Relaxed structures: R-3m NaScO2(0001) on P63mc Al4SiC4(10-10)

8 cells of NaScO2(0001) on 1 of Al4SiC4(10-10), with [11-20] along [1-210]; the film is strained by +3.6% and −1.0% in the plane and −0.4% along its normal. The learned potential PET-MAD placed the film on the substrate, for up to three pairs of terminations. DFT then relaxed up to 6 Å on each side of the interface, with the rest of the substrate held and the rest of the film rigid, and the same atoms of each slab alone.

The strained slab of R-3m NaScO2(0001) alone (32 Na, 64 O and 32 Sc atoms), relaxed in r2SCAN+rVV10:
128
Lattice="3.2699 0 0 0 21.6436 0 0 0 34.56" pbc="T T F"
Na 0.006 2.033 6.898
Na 0.006 7.444 6.898
Na 0.006 12.855 6.898
Na 0.006 18.266 6.898
O 1.641 2.928 8.136
O 1.641 8.339 8.136
O 1.641 13.749 8.136
O 1.641 19.16 8.136
O 0.006 0.311 8.253
O 0.006 5.722 8.253
O 0.006 11.133 8.253
O 0.006 16.544 8.253
Sc 0.005 3.901 9.22
Sc 0.005 9.312 9.22
Sc 0.005 14.723 9.22
Sc 0.005 20.134 9.22
Sc 1.641 1.153 9.328
Sc 1.641 6.564 9.328
Sc 1.641 11.975 9.328
Sc 1.641 17.386 9.328
O 1.641 4.745 10.349
O 1.641 10.156 10.349
O 1.641 15.567 10.349
O 1.641 20.977 10.349
O 0.006 2.094 10.381
O 0.006 7.504 10.381
O 0.006 12.915 10.381
O 0.006 18.326 10.381
Na 1.641 2.986 11.934
Na 1.641 8.397 11.934
Na 1.641 13.808 11.934
Na 1.641 19.219 11.934
Na 0.006 0.265 11.95
Na 0.006 5.675 11.95
Na 0.006 11.086 11.95
Na 0.006 16.497 11.95
O 1.641 1.182 13.515
O 0.006 3.888 13.515
O 1.641 6.593 13.515
O 0.006 9.299 13.515
O 1.641 12.004 13.515
O 0.006 14.709 13.515
O 1.641 17.415 13.515
O 0.006 20.12 13.515
Sc 0.006 2.081 14.615
Sc 1.641 4.786 14.615
Sc 0.006 7.492 14.615
Sc 1.641 10.197 14.615
Sc 0.006 12.902 14.615
Sc 1.641 15.608 14.615
Sc 0.006 18.313 14.615
Sc 1.641 21.019 14.615
O 0.006 0.274 15.713
O 1.641 2.979 15.713
O 0.006 5.685 15.713
O 1.641 8.39 15.713
O 0.006 11.096 15.713
O 1.641 13.801 15.713
O 0.006 16.506 15.713
O 1.641 19.212 15.713
Na 1.641 1.178 17.28
Na 0.006 3.884 17.28
Na 1.641 6.589 17.28
Na 0.006 9.294 17.28
Na 1.641 12 17.28
Na 0.006 14.705 17.28
Na 1.641 17.411 17.28
Na 0.006 20.116 17.28
O 0.006 2.084 18.847
O 1.641 4.79 18.847
O 0.006 7.495 18.847
O 1.641 10.2 18.847
O 0.006 12.906 18.847
O 1.641 15.611 18.847
O 0.006 18.317 18.847
O 1.641 21.022 18.847
Sc 0.006 0.277 19.946
Sc 1.641 2.982 19.946
Sc 0.006 5.688 19.946
Sc 1.641 8.393 19.946
Sc 0.006 11.099 19.946
Sc 1.641 13.804 19.946
Sc 0.006 16.51 19.946
Sc 1.641 19.215 19.946
O 1.641 1.176 21.045
O 0.006 3.881 21.045
O 1.641 6.587 21.045
O 0.006 9.292 21.045
O 1.641 11.997 21.045
O 0.006 14.703 21.045
O 1.641 17.408 21.045
O 0.006 20.114 21.045
Na 0.007 2.082 22.625
Na 1.641 4.799 22.612
Na 0.007 7.493 22.625
Na 1.641 10.21 22.612
Na 0.007 12.904 22.625
Na 1.641 15.621 22.612
Na 0.007 18.315 22.625
Na 1.641 21.032 22.612
O 0.005 0.318 24.179
O 1.64 2.974 24.155
O 0.005 5.729 24.179
O 1.64 8.385 24.155
O 0.005 11.139 24.179
O 1.64 13.795 24.155
O 0.005 16.55 24.179
O 1.64 19.206 24.155
Sc 0.002 3.913 25.216
Sc 0.002 9.324 25.216
Sc 0.002 14.735 25.216
Sc 0.002 20.146 25.216
Sc 1.636 1.167 25.314
Sc 1.636 6.578 25.314
Sc 1.636 11.988 25.314
Sc 1.636 17.399 25.314
O 1.64 4.755 26.277
O 1.64 10.166 26.277
O 1.64 15.577 26.277
O 1.64 20.988 26.277
O 0.006 2.135 26.384
O 0.006 7.546 26.384
O 0.006 12.957 26.384
O 0.006 18.368 26.384
Na 1.642 3.029 27.674
Na 1.642 8.44 27.674
Na 1.642 13.851 27.674
Na 1.642 19.262 27.674
